Relaxed crystal structures

Cs2NaInBr6 (Fm-3m), relaxed in r2SCAN:
{"group": "Fm-3m", "cell": {"a": 11.175}, "sites": [["Cs", "8c", 0.25, 0.25, 0.25], ["Na", "4a", 0, 0, 0], ["In", "4b", 0.5, 0.5, 0.5], ["Br", "24e", 0.2597, 0, 0]]}

Cs2NaGaBr6 (Fm-3m), relaxed in r2SCAN:
{"group": "Fm-3m", "cell": {"a": 10.959}, "sites": [["Cs", "8c", 0.25, 0.25, 0.25], ["Na", "4a", 0, 0, 0], ["Ga", "4b", 0.5, 0.5, 0.5], ["Br", "24e", 0.2669, 0, 0]]}

NaSr2MnH6 (Fm-3m), relaxed in r2SCAN:
{"group": "Fm-3m", "cell": {"a": 7.677}, "sites": [["Sr", "8c", 0.25, 0.25, 0.25], ["Na", "4a", 0, 0, 0], ["Mn", "4b", 0.5, 0.5, 0.5], ["H", "24e", 0.2781, 0, 0]]}

Rb2NaInH6 (Fm-3m), relaxed in PBEsol:
{"group": "Fm-3m", "cell": {"a": 8.504}, "sites": [["Rb", "8c", 0.25, 0.25, 0.25], ["Na", "4a", 0, 0, 0], ["In", "4b", 0.5, 0.5, 0.5], ["H", "24e", 0.2699, 0, 0]]}

Cs2NaGaH6 (Fm-3m), relaxed in PBEsol:
{"group": "Fm-3m", "cell": {"a": 8.458}, "sites": [["Cs", "8c", 0.25, 0.25, 0.25], ["Na", "4a", 0, 0, 0], ["Ga", "4b", 0.5, 0.5, 0.5], ["H", "24e", 0.2882, 0, 0]]}

Na2LiAlH6 (Fm-3m), relaxed in PBEsol:
{"group": "Fm-3m", "cell": {"a": 7.287}, "sites": [["Na", "8c", 0.25, 0.25, 0.25], ["Li", "4a", 0, 0, 0], ["Al", "4b", 0.5, 0.5, 0.5], ["H", "24e", 0.2598, 0, 0]]}

Na2LiGaH6 (Fm-3m), relaxed in PBEsol:
{"group": "Fm-3m", "cell": {"a": 7.303}, "sites": [["Na", "8c", 0.25, 0.25, 0.25], ["Li", "4a", 0, 0, 0], ["Ga", "4b", 0.5, 0.5, 0.5], ["H", "24e", 0.2584, 0, 0]]}
